Relaxed structures: Zn0.8125Cd0.1875Se0.8125Te0.1875/Hg0.1875Mg0.8125Se on InP(001)

Each layer is strained to the substrate's lattice, and an alloy is one quasirandom cell.

Bulk Zn0.8125Cd0.1875Se0.8125Te0.1875, strained in its (001) plane (3 Cd, 13 Se, 3 Te and 13 Zn atoms), relaxed in r2SCAN+rVV10:
32
Lattice="8.3226 0 0 0 8.3226 0 0 0 11.4553" pbc="T T T"
Zn 4.221 4.085 0.665
Zn 8.244 4.083 0.651
Zn 4.145 0.058 0.767
Zn 8.317 0.07 0.75
Se 2.056 0.029 2.149
Se 6.244 0.143 2.057
Se 6.245 4.009 2.058
Te 2.06 4.136 2.15
Cd 6.34 6.246 3.449
Zn 2.067 1.995 3.643
Zn 6.249 2.056 3.565
Zn 1.993 6.335 3.584
Se 4.187 2.046 4.951
Se 8.292 2.061 4.965
Se 0.066 6.287 5.109
Te 4.116 6.272 5.093
Zn 8.253 4.124 6.341
Zn 0.013 0.073 6.438
Zn 4.244 4.015 6.408
Zn 4.177 0.145 6.507
Se 2.076 0.134 7.826
Se 6.27 0.122 7.805
Se 6.263 4.033 7.808
Te 2.068 4.06 7.845
Zn 6.262 2.054 9.306
Cd 6.236 6.249 9.264
Zn 2.065 1.998 9.409
Cd 2.081 6.344 9.403
Se 4.18 2.037 10.712
Se 8.302 2.041 10.717
Se 4.205 6.265 10.947
Se 8.272 6.268 10.941

Bulk Hg0.1875Mg0.8125Se, strained in its (001) plane (3 Hg, 13 Mg and 16 Se atoms), relaxed in r2SCAN+rVV10:
32
Lattice="8.3226 0 0 0 8.3226 0 0 0 12.188" pbc="T T T"
Mg 4.161 0 0.727
Hg 0 -0.001 0.761
Mg 0.001 4.161 0.796
Mg 4.161 4.162 0.76
Se 2.167 0 2.324
Se 6.157 0 2.324
Se 2.095 4.161 2.283
Se 6.229 4.161 2.282
Mg 2.126 2.088 3.799
Mg 6.198 2.088 3.798
Mg 2.126 6.235 3.799
Mg 6.198 6.235 3.798
Se 0 2.078 5.213
Se 0 6.243 5.213
Se 4.162 2.083 5.351
Se 4.162 6.24 5.351
Mg 4.162 0 6.847
Mg 4.162 4.162 6.843
Hg 0.001 -0.001 6.872
Hg 0.001 4.16 6.868
Se 2.154 0 8.435
Se 6.169 0 8.435
Se 2.157 4.161 8.425
Se 6.166 4.161 8.425
Mg 2.095 2.083 9.912
Mg 6.225 2.083 9.912
Mg 2.095 6.241 9.911
Mg 6.225 6.241 9.911
Se 4.16 2.087 11.437
Se 8.322 2.16 11.379
Se -0.001 6.162 11.378
Se 4.16 6.237 11.437

A superlattice of the two layers (4 Cd, 4 Hg, 20 Mg, 43 Se, 5 Te and 20 Zn atoms), relaxed in r2SCAN:
96
Lattice="8.3226 0 0 0 8.3226 0 0 0 35.4707" pbc="T T T"
Zn 4.214 4.142 0.628
Zn 8.251 4.115 0.581
Zn 0.028 0.042 0.655
Zn 4.133 0.024 0.688
Se 6.259 0.12 1.957
Se 6.254 4.038 1.996
Se 2.059 0.011 2.095
Te 2.05 4.161 2.11
Cd 6.345 6.259 3.415
Zn 6.256 2.051 3.475
Zn 2.067 1.995 3.579
Zn 1.99 6.339 3.562
Se 4.196 2.043 4.885
Se 8.288 2.055 4.905
Se 0.063 6.288 5.083
Te 4.118 6.276 5.057
Zn 8.25 4.115 6.304
Zn 0.012 0.079 6.404
Zn 4.245 4.009 6.363
Zn 4.178 0.152 6.466
Se 2.076 0.133 7.792
Se 6.267 0.124 7.771
Se 6.26 4.031 7.773
Te 2.069 4.054 7.808
Cd 6.232 6.251 9.238
Zn 6.257 2.053 9.278
Zn 2.063 1.995 9.38
Cd 2.077 6.343 9.377
Se 4.179 2.033 10.686
Se 8.295 2.034 10.691
Se 4.203 6.271 10.927
Se 8.267 6.272 10.923
Zn 4.22 4.083 12.093
Zn 8.242 4.079 12.081
Zn 4.147 0.063 12.214
Zn 8.296 0.074 12.203
Se 6.234 0.144 13.541
Se 6.238 3.991 13.486
Se 2.05 0.044 13.587
Te 2.061 4.121 13.571
Cd 6.321 6.215 14.898
Zn 6.228 2.073 15.049
Zn 2.005 6.334 14.984
Zn 2.075 1.996 15.104
Se 8.299 2.131 16.425
Se 4.169 2.069 16.456
Se 0.092 6.181 16.498
Te 4.087 6.255 16.536
Mg 0.022 4.132 18.046
Hg 8.317 0.018 18.054
Mg 4.167 0.137 18.118
Mg 4.148 4.028 18.104
Se 2.073 4.124 19.592
Se 6.257 4.14 19.556
Se 2.144 0.032 19.662
Se 6.182 0.023 19.664
Mg 2.103 2.097 21.147
Mg 6.227 2.109 21.124
Mg 2.121 6.224 21.077
Mg 6.208 6.217 21.077
Se 0.003 6.237 22.505
Se 8.32 2.085 22.563
Se 4.165 6.234 22.627
Se 4.172 2.09 22.655
Mg 4.166 4.169 24.138
Mg 4.166 8.316 24.13
Hg 0.002 4.18 24.199
Hg 0 8.304 24.191
Se 2.173 4.165 25.733
Se 6.155 4.166 25.736
Se 2.17 8.321 25.738
Se 6.158 8.321 25.742
Mg 2.107 2.086 27.217
Mg 6.219 2.085 27.22
Mg 2.108 6.239 27.218
Mg 6.218 6.24 27.22
Se 0.003 2.164 28.665
Se 0.002 6.16 28.659
Se 4.162 6.235 28.745
Se 4.161 2.089 28.751
Hg 0.006 8.32 30.229
Mg 4.156 8.318 30.217
Mg 4.165 4.168 30.253
Mg 8.319 4.166 30.264
Se 2.083 4.182 31.75
Se 6.24 4.171 31.764
Se 2.158 8.304 31.806
Se 6.164 8.313 31.787
Mg 2.092 2.098 33.225
Mg 6.226 2.079 33.243
Mg 2.082 6.226 33.304
Mg 6.239 6.246 33.282
Se 0.008 2.059 34.692
Se 4.147 2.072 34.747
Se 4.172 6.258 34.8
Se 8.31 6.258 34.781
